Relaxed structures from a DFT study of Ge on W's site at the stacking fault on (110) in WSi2 (I4/mmm)

They can include metastable forms and reference structures, such as a clean host or a free molecule. Learned potentials proposed many of the starting structures, and made any amorphous part.

A guest at one site (GeSi88W43), relaxed in r2SCAN:
132
Lattice="9.0289 0 0 4.4602 7.8503 0 -2.2572 0 24.9182" pbc="T T T"
Si 1.113 0.649 1.163
Si 5.628 0.649 1.164
W 3.372 1.964 1.164
W 7.886 1.964 1.165
Si 5.631 3.278 1.163
Si 10.144 3.278 1.164
Si 3.343 4.575 1.163
Si 7.859 4.575 1.164
W 5.602 5.889 1.165
W 10.116 5.889 1.167
Si 7.861 7.203 1.163
Si 12.374 7.203 1.164
W -0.002 0 3.433
W 4.515 0.001 3.435
Si 2.259 1.316 3.423
Si 6.773 1.315 3.432
Si 4.485 2.612 3.424
Si 8.999 2.613 3.432
W 2.229 3.926 3.434
W 6.746 3.927 3.433
Si 4.488 5.241 3.429
Si 9.004 5.241 3.436
Si 6.716 6.537 3.43
Si 11.228 6.537 3.436
Si 1.104 0.644 5.685
Si 5.628 0.648 5.698
W 3.372 1.964 5.692
W 7.886 1.964 5.703
Si 5.639 3.284 5.685
Si 10.143 3.28 5.696
Si 3.343 4.576 5.692
Si 7.857 4.573 5.712
W 5.602 5.889 5.698
W 10.116 5.889 5.72
Si 7.861 7.203 5.693
Si 12.375 7.206 5.711
Si 2.225 1.311 7.907
Si 4.51 2.629 7.908
W 0.007 0.006 7.966
Si 6.778 1.31 7.977
Si 8.995 2.621 7.978
W 2.211 3.941 7.964
W 6.734 3.922 7.967
Si 4.485 5.243 7.968
Si 8.991 5.229 7.982
Si 6.717 6.538 7.967
Si 11.241 6.55 7.982
W 8.991 7.843 7.97
Ge 3.388 1.91 10.028
W 7.889 1.962 10.247
Si 3.358 4.569 10.223
W 5.603 5.886 10.229
W 10.116 5.887 10.245
Si 7.85 7.173 10.227
Si 1.137 0.63 10.291
Si 5.722 0.592 10.269
Si 1.045 3.323 10.268
Si 5.604 3.292 10.293
Si 7.866 4.578 10.253
Si 3.344 7.184 10.25
Si 3.377 0.683 12.44
Si 3.368 3.238 12.427
Si 7.921 0.615 12.481
W 1.093 1.944 12.508
W 5.652 1.98 12.507
Si 7.854 3.307 12.482
Si 5.627 4.571 12.501
Si 10.143 4.569 12.504
W 3.338 5.875 12.496
W 7.866 5.9 12.499
Si 5.58 7.205 12.5
Si 10.091 7.205 12.505
W 2.253 0.004 14.741
Si -0.01 1.322 14.746
Si 4.518 1.309 14.74
Si 2.227 2.618 14.738
Si 6.755 2.603 14.746
W 4.491 3.922 14.739
Si 2.234 5.232 14.748
Si 6.745 5.241 14.748
Si 4.458 6.536 14.747
W 8.997 3.935 14.752
Si 8.971 6.544 14.75
W 11.237 7.842 14.752
Si -1.145 0.646 17.016
Si 3.367 0.649 17.011
W 1.115 1.963 17.009
W 5.629 1.964 17.009
Si 3.377 3.277 17.01
Si 7.889 3.281 17.016
Si 1.085 4.573 17.016
Si 5.597 4.572 17.012
W 3.346 5.886 17.014
W 7.859 5.89 17.015
Si 5.607 7.204 17.012
Si 10.119 7.203 17.016
W 2.257 0.001 19.281
W 6.771 0.001 19.281
Si 0.002 1.316 19.279
Si 4.515 1.315 19.279
Si 2.229 2.611 19.279
Si 6.742 2.611 19.28
W 4.488 3.925 19.282
W 9.002 3.926 19.281
Si 2.232 5.24 19.28
Si 6.745 5.24 19.28
Si 4.459 6.536 19.28
Si 8.972 6.537 19.281
Si -1.143 0.649 21.547
Si 3.371 0.649 21.547
W 1.115 1.963 21.548
W 5.629 1.963 21.549
Si 3.373 3.277 21.547
Si 7.888 3.278 21.547
Si 1.086 4.574 21.548
Si 5.601 4.574 21.547
W 3.345 5.889 21.548
W 7.859 5.888 21.548
Si 5.603 7.203 21.547
Si 10.118 7.203 21.547
W 2.257 0.001 23.816
W 6.771 0.001 23.816
Si 0.001 1.315 23.814
Si 4.515 1.315 23.814
Si 2.228 2.612 23.814
Si 6.743 2.612 23.814
W 4.487 3.926 23.816
W 9.001 3.926 23.815
Si 2.231 5.24 23.814
Si 6.746 5.241 23.815
Si 4.459 6.537 23.814
Si 8.972 6.537 23.815

A guest at one site (GeSi88W43), relaxed in r2SCAN:
132
Lattice="9.0289 0 0 4.4602 7.8503 0 -2.2572 0 24.9182" pbc="T T T"
Si 1.117 0.651 1.14
Si 12.371 7.2 1.14
Si 5.627 0.649 1.154
W 3.377 1.966 1.16
W 7.885 1.965 1.167
Si 5.631 3.278 1.158
Si 10.145 3.278 1.154
Si 3.343 4.573 1.154
Si 7.857 4.573 1.158
W 5.603 5.885 1.167
W 10.112 5.885 1.16
Si 7.861 7.202 1.154
W 0 0.001 3.406
W 4.514 0.001 3.431
Si 2.272 1.322 3.395
Si 6.768 1.314 3.421
Si 4.49 2.614 3.432
Si 9.002 2.615 3.42
W 2.23 3.926 3.431
Si 4.486 5.237 3.42
Si 8.998 5.237 3.432
Si 6.72 6.537 3.421
Si 11.217 6.528 3.395
W 6.744 3.925 3.467
Si 1.157 0.677 5.551
Si 12.331 7.175 5.552
Si 5.621 0.651 5.704
W 7.898 1.942 5.726
W 3.372 1.963 5.696
Si 5.627 3.275 5.713
Si 10.144 3.281 5.703
Si 3.345 4.569 5.703
Si 7.862 4.576 5.713
W 5.59 5.909 5.726
W 10.116 5.888 5.695
Si 7.867 7.199 5.704
Ge 4.461 7.847 7.708
W 4.516 0 8
Si 2.288 1.331 7.976
Si 6.73 1.359 8.01
Si 4.478 2.613 7.986
Si 8.986 2.662 8.014
W 2.23 3.925 7.979
W 6.745 3.925 8.006
Si 4.505 5.186 8.015
Si 9.012 5.236 7.986
Si 6.762 6.49 8.01
Si 11.202 6.518 7.975
Si 1.084 0.647 10.29
Si 5.664 0.646 10.265
W 3.346 1.952 10.252
W 7.905 1.976 10.266
Si 1.098 3.274 10.271
Si 5.576 3.278 10.257
Si 3.364 4.575 10.272
Si 7.915 4.572 10.257
W 5.586 5.874 10.265
W 10.146 5.899 10.253
Si 3.378 7.202 10.29
Si 7.827 7.203 10.265
Si 3.398 0.643 12.489
Si 7.909 0.646 12.5
W 1.111 1.969 12.503
W 5.622 1.962 12.486
Si 3.343 3.279 12.491
Si 7.851 3.283 12.488
Si 5.639 4.567 12.488
Si 10.147 4.571 12.491
W 3.35 5.88 12.503
W 7.867 5.888 12.486
Si 5.581 7.203 12.5
Si 10.091 7.208 12.489
W 6.769 0.001 14.739
Si 4.515 1.313 14.748
Si 6.741 2.613 14.748
W 4.489 3.925 14.737
W 9 3.925 14.738
Si 6.748 5.237 14.748
Si 8.973 6.537 14.747
W 6.72 7.849 14.74
Si 0.003 1.311 14.75
Si 2.23 2.613 14.75
Si 2.23 5.237 14.75
Si 4.457 6.539 14.75
Si -1.146 0.647 17.016
Si 3.369 0.647 17.016
W 1.115 1.962 17.008
W 5.63 1.962 17.007
Si 3.377 3.279 17.015
Si 7.891 3.279 17.014
Si 1.083 4.572 17.015
Si 5.598 4.571 17.014
W 3.345 5.888 17.007
W 7.859 5.888 17.007
Si 5.606 7.204 17.015
Si 10.12 7.204 17.016
W 2.257 0 19.277
W 6.772 0 19.276
Si 0.002 1.315 19.278
Si 4.517 1.315 19.279
Si 2.228 2.611 19.279
Si 6.742 2.611 19.279
W 4.487 3.926 19.276
W 9.001 3.925 19.277
Si 2.232 5.24 19.279
Si 6.746 5.24 19.278
Si 4.458 6.536 19.279
Si 8.972 6.535 19.279
Si -1.143 0.649 21.542
Si 3.371 0.649 21.543
W 1.115 1.963 21.545
W 5.63 1.962 21.544
Si 3.374 3.277 21.544
Si 7.887 3.277 21.543
Si 1.087 4.574 21.543
Si 5.601 4.573 21.543
W 3.345 5.888 21.544
W 7.859 5.887 21.545
Si 5.603 7.202 21.543
Si 10.117 7.202 21.543
W 2.257 0 23.812
W 6.771 0 23.812
Si 0.002 1.315 23.805
Si 4.515 1.315 23.807
Si 2.23 2.612 23.807
Si 6.742 2.612 23.807
W 4.487 3.925 23.813
W 9.001 3.925 23.812
Si 2.231 5.239 23.808
Si 6.744 5.239 23.807
Si 4.459 6.535 23.807
Si 8.971 6.535 23.805

A guest at one site (GeSi88W43), relaxed in r2SCAN:
132
Lattice="9.0289 0 0 4.4602 7.8503 0 -2.2572 0 24.9182" pbc="T T T"
Si 1.11 0.646 1.138
Si 5.631 0.651 1.145
W 3.372 1.962 1.127
Si 5.635 3.279 1.138
Si 10.142 3.274 1.145
Si 3.348 4.574 1.145
Si 7.857 7.201 1.145
W 7.887 1.962 1.157
Si 7.859 4.574 1.156
W 5.602 5.888 1.156
W 10.117 5.888 1.195
Si 12.375 7.201 1.156
Si 2.252 1.31 3.323
Si 4.494 2.615 3.322
W 0.014 0.007 3.43
W 4.511 0.005 3.44
Si 6.773 1.313 3.424
Si 9.001 2.612 3.424
W 2.233 3.92 3.441
W 6.731 3.918 3.43
Si 4.488 5.239 3.425
Si 8.991 5.232 3.437
Si 6.717 6.537 3.424
Si 11.242 6.543 3.437
Si 1.071 0.626 5.715
Si 5.672 0.595 5.711
Ge 3.374 1.96 5.662
W 7.886 1.962 5.714
Si 5.673 3.299 5.714
Si 10.102 3.329 5.712
Si 3.317 4.637 5.714
Si 7.852 4.57 5.708
W 5.602 5.888 5.714
W 10.117 5.888 5.718
Si 7.888 7.137 5.713
Si 12.382 7.204 5.708
W 0.008 0.006 7.994
W 4.509 0.005 7.995
Si 6.772 1.31 7.994
Si 9.001 2.615 7.994
W 2.235 3.921 7.996
W 6.735 3.92 7.994
Si 4.488 5.236 7.995
Si 8.988 5.232 7.985
Si 6.717 6.54 7.995
Si 11.245 6.544 7.985
Si 2.264 1.314 8.07
Si 4.479 2.611 8.07
W 7.887 1.963 10.249
W 10.117 5.888 10.215
Si 1.133 0.644 10.262
Si 5.662 0.646 10.264
W 3.373 1.963 10.284
Si 1.082 3.281 10.263
Si 5.611 3.281 10.263
Si 3.377 4.573 10.266
Si 7.879 4.57 10.252
W 5.603 5.888 10.256
Si 3.325 7.205 10.252
Si 7.828 7.203 10.265
Si 3.402 0.643 12.493
Si 7.911 0.647 12.484
W 1.111 1.967 12.484
W 5.633 1.958 12.485
Si 3.342 3.282 12.493
Si 7.862 3.279 12.485
Si 5.63 4.569 12.489
Si 10.139 4.578 12.482
W 3.339 5.892 12.483
W 7.865 5.884 12.482
Si 5.574 7.207 12.489
Si 10.094 7.198 12.482
W 2.257 0 14.732
W 6.772 -0.001 14.735
Si 0 1.313 14.744
Si 4.518 1.312 14.744
Si 2.226 2.613 14.743
Si 6.744 2.612 14.743
W 4.488 3.925 14.733
W 9.001 3.925 14.735
Si 2.232 5.238 14.743
Si 6.746 5.237 14.744
Si 4.458 6.538 14.744
Si 8.972 6.538 14.743
Si -1.147 0.646 17.008
Si 3.368 0.646 17.01
W 1.115 1.961 17
W 5.629 1.963 17.002
Si 3.377 3.279 17.009
Si 7.891 3.279 17.009
Si 1.083 4.571 17.01
Si 5.598 4.572 17.009
W 3.345 5.887 17.001
W 7.859 5.888 17
Si 5.606 7.204 17.01
Si 10.121 7.204 17.009
W 2.257 0 19.271
W 6.771 0 19.272
Si 0.002 1.315 19.272
Si 4.517 1.315 19.272
Si 2.228 2.61 19.272
Si 6.743 2.61 19.273
W 4.488 3.925 19.272
W 9.002 3.925 19.271
Si 2.232 5.24 19.272
Si 6.747 5.24 19.273
Si 4.458 6.535 19.272
Si 8.972 6.535 19.273
Si -1.144 0.648 21.535
Si 3.371 0.647 21.536
W 1.115 1.963 21.54
W 5.63 1.962 21.54
Si 3.375 3.278 21.535
Si 7.888 3.278 21.537
Si 1.086 4.574 21.536
Si 5.602 4.574 21.538
W 3.345 5.888 21.54
W 7.86 5.888 21.54
Si 5.604 7.201 21.537
Si 10.117 7.201 21.538
Si -0.002 1.313 23.789
Si 4.516 1.315 23.801
Si 2.232 2.612 23.789
Si 6.743 2.61 23.8
W 4.491 3.927 23.808
W 9 3.929 23.811
Si 2.232 5.24 23.801
Si 6.748 5.241 23.805
Si 4.458 6.536 23.801
Si 8.972 6.535 23.805
W 6.72 7.847 23.811
W 11.228 7.848 23.808

A guest at one site (GeSi88W43), relaxed in r2SCAN:
132
Lattice="9.0289 0 0 4.4602 7.8503 0 -2.2572 0 24.9182" pbc="T T T"
Ge 3.37 1.967 1.118
Si 1.074 0.625 1.168
Si 5.672 0.595 1.173
W 7.886 1.963 1.17
Si 5.671 3.3 1.167
Si 10.099 3.331 1.173
Si 3.319 4.64 1.173
Si 7.855 4.573 1.168
W 5.602 5.888 1.17
W 10.117 5.888 1.172
Si 7.885 7.138 1.173
Si 12.378 7.204 1.168
W 0.017 0.009 3.449
W 4.514 0.001 3.449
W 2.231 3.924 3.449
W 6.728 3.916 3.449
Si 8.99 5.232 3.442
Si 11.244 6.543 3.442
Si 2.266 1.318 3.535
Si 6.771 1.314 3.454
Si 4.48 2.606 3.535
Si 9.003 2.611 3.454
Si 4.488 5.238 3.454
Si 6.717 6.537 3.454
Si 1.11 0.646 5.731
Si 5.628 0.65 5.73
W 7.887 1.963 5.726
Si 5.635 3.279 5.73
Si 10.146 3.275 5.73
Si 3.345 4.571 5.73
Si 7.855 4.571 5.719
W 5.603 5.888 5.727
W 10.117 5.888 5.692
Si 7.86 7.204 5.73
Si 12.38 7.204 5.719
W 3.373 1.963 5.756
Si 2.257 1.31 8.004
Si 6.774 1.312 7.994
Si 4.489 2.615 8.003
Si 9 2.613 7.993
W 2.228 3.929 7.991
W 6.748 3.926 7.992
Si 4.491 5.237 7.993
Si 9.006 5.238 7.988
Si 6.715 6.538 7.993
Si 11.229 6.537 7.988
W 4.457 7.849 7.993
W 8.977 7.846 7.991
W 3.373 1.963 10.244
W 7.887 1.963 10.244
Si 7.886 4.572 10.249
W 5.602 5.888 10.244
W 10.117 5.888 10.244
Si 3.319 7.203 10.25
Si 1.139 0.645 10.253
Si 5.655 0.646 10.252
Si 1.09 3.28 10.251
Si 5.606 3.279 10.254
Si 3.37 4.572 10.252
Si 7.835 7.204 10.252
Si 3.397 0.646 12.476
Si 7.912 0.646 12.474
W 1.115 1.962 12.476
W 5.629 1.962 12.478
Si 3.346 3.278 12.475
Si 7.861 3.28 12.474
Si 5.628 4.572 12.475
Si 10.142 4.571 12.474
W 3.345 5.887 12.478
W 7.859 5.888 12.476
Si 5.578 7.204 12.475
Si 10.09 7.204 12.474
W 2.257 0 14.726
W 6.771 -0.001 14.727
Si 0.002 1.312 14.732
Si 4.516 1.312 14.732
Si 2.227 2.613 14.732
Si 6.742 2.613 14.732
W 4.487 3.925 14.727
W 9.002 3.925 14.726
Si 2.232 5.237 14.732
Si 6.747 5.238 14.733
Si 4.458 6.538 14.732
Si 8.971 6.537 14.732
Si -1.148 0.646 16.995
Si 3.368 0.645 16.997
W 1.114 1.962 16.993
W 5.629 1.962 16.994
Si 3.377 3.279 16.995
Si 7.891 3.28 16.997
Si 1.082 4.572 16.997
Si 5.599 4.572 16.998
W 3.345 5.888 16.994
W 7.859 5.887 16.994
Si 5.607 7.203 16.997
Si 10.12 7.203 16.998
Si 0 1.314 19.248
Si 2.231 2.612 19.249
Si 4.517 1.315 19.261
Si 6.742 2.61 19.261
W 4.491 3.927 19.265
W 9 3.929 19.268
Si 2.233 5.24 19.261
Si 6.749 5.241 19.265
Si 4.458 6.535 19.261
Si 8.971 6.534 19.265
W 6.72 7.847 19.268
W 11.228 7.848 19.265
Si -1.147 0.646 21.515
Si 3.373 0.651 21.523
W 1.115 1.963 21.502
W 5.629 1.963 21.533
Si 3.378 3.279 21.516
Si 7.886 3.275 21.524
Si 1.09 4.574 21.523
Si 5.602 4.574 21.535
W 3.345 5.888 21.533
Si 5.6 7.201 21.523
Si 10.118 7.202 21.535
W 7.86 5.888 21.57
Si -0.004 1.311 23.697
Si 2.235 2.614 23.697
W 2.254 0.005 23.814
W 6.786 0.009 23.806
Si 4.514 1.313 23.803
Si 6.745 2.612 23.802
W 4.473 3.917 23.806
W 9.005 3.92 23.815
Si 2.229 5.239 23.803
Si 6.734 5.233 23.815
Si 4.461 6.537 23.802
Si 8.985 6.543 23.815

A guest at one site (GeSi88W43), relaxed in r2SCAN:
132
Lattice="9.0289 0 0 4.4602 7.8503 0 -2.2572 0 24.9182" pbc="T T T"
Si 1.116 0.649 1.182
W 3.374 1.959 1.173
W 7.871 1.953 1.177
Si 5.629 3.275 1.182
Si 10.133 3.269 1.169
Si 3.357 4.58 1.169
Si 7.861 4.575 1.182
W 5.618 5.897 1.177
W 10.115 5.89 1.173
Si 12.373 7.201 1.182
Si 5.628 0.648 1.274
Si 7.861 7.202 1.275
Si 8.999 2.61 3.449
W 2.23 3.925 3.416
Si 4.49 5.24 3.449
W 0 0 3.452
W 4.515 0 3.482
Si 2.257 1.312 3.46
Si 6.776 1.316 3.464
Si 4.489 2.61 3.46
W 6.745 3.925 3.452
Si 9.001 5.24 3.46
Si 6.713 6.534 3.464
Si 11.232 6.538 3.46
Si 1.111 0.646 5.722
Si 5.628 0.648 5.733
W 3.37 1.967 5.72
W 7.89 1.965 5.722
Si 5.635 3.279 5.722
Si 10.15 3.28 5.717
Si 3.339 4.57 5.717
Si 7.855 4.572 5.722
W 5.599 5.886 5.722
W 10.12 5.884 5.72
Si 7.862 7.202 5.733
Si 12.379 7.204 5.722
W 0 0 7.99
W 4.514 0 7.99
Si 2.26 1.313 7.987
Si 6.775 1.313 7.989
Si 4.485 2.614 7.987
Si 9.001 2.614 7.986
W 2.23 3.925 7.989
W 6.745 3.925 7.99
Si 4.489 5.237 7.986
Si 9.005 5.237 7.987
Si 6.715 6.538 7.988
Si 11.23 6.537 7.987
Si 1.141 0.646 10.245
Si 5.655 0.646 10.246
W 3.373 1.962 10.241
W 7.887 1.963 10.24
Si 1.09 3.279 10.244
Si 5.604 3.279 10.245
Si 3.37 4.571 10.244
Si 7.886 4.572 10.245
W 5.602 5.888 10.239
W 10.117 5.888 10.241
Si 3.32 7.204 10.245
Si 7.835 7.204 10.245
Si 3.397 0.646 12.467
Si 7.912 0.647 12.468
W 1.115 1.962 12.472
W 5.63 1.963 12.474
Si 3.346 3.279 12.468
Si 7.862 3.279 12.469
Si 5.628 4.572 12.468
Si 10.141 4.571 12.469
W 3.344 5.887 12.473
W 7.859 5.888 12.472
Si 5.577 7.204 12.467
Si 10.09 7.204 12.468
W 2.257 0 14.723
W 6.772 0 14.723
Si 0.002 1.313 14.726
Si 4.517 1.313 14.724
Si 2.227 2.613 14.726
Si 6.743 2.613 14.727
W 4.487 3.925 14.723
W 9.002 3.925 14.723
Si 2.231 5.237 14.727
Si 6.747 5.237 14.726
Si 4.457 6.537 14.724
Si 8.972 6.537 14.726
Si -1.147 0.646 16.991
Si 3.37 0.648 16.98
W 1.112 1.966 16.993
W 5.632 1.964 16.991
Si 3.377 3.279 16.991
Si 7.892 3.28 16.996
Si 1.082 4.571 16.996
Si 5.597 4.572 16.991
W 3.342 5.886 16.991
W 7.862 5.883 16.993
Si 5.604 7.203 16.98
Si 10.121 7.204 16.991
W 2.257 0 19.231
Si 4.519 1.317 19.249
Si 4.455 6.534 19.249
W 6.771 0 19.261
Si 0 1.312 19.253
Si 2.231 2.611 19.253
Si 6.742 2.61 19.264
W 4.487 3.925 19.261
W 9.001 3.925 19.297
Si 2.232 5.24 19.264
Si 6.743 5.24 19.253
Si 8.974 6.538 19.253
Si 3.371 0.648 21.438
Si 5.604 7.203 21.439
Si -1.141 0.65 21.531
W 1.116 1.96 21.54
W 5.614 1.954 21.535
Si 3.371 3.276 21.531
Si 7.875 3.27 21.543
Si 1.099 4.581 21.543
Si 5.603 4.575 21.531
W 3.361 5.897 21.536
W 7.858 5.891 21.54
Si 10.115 7.201 21.531
Ge 2.257 0 23.816
W 6.772 0 23.816
Si 4.556 1.337 23.815
Si -0.044 1.368 23.816
Si 6.74 2.609 23.815
Si 2.204 2.677 23.815
W 4.487 3.925 23.816
W 9.002 3.925 23.816
Si 2.234 5.241 23.816
Si 6.77 5.174 23.816
Si 4.419 6.513 23.816
Si 9.019 6.482 23.816
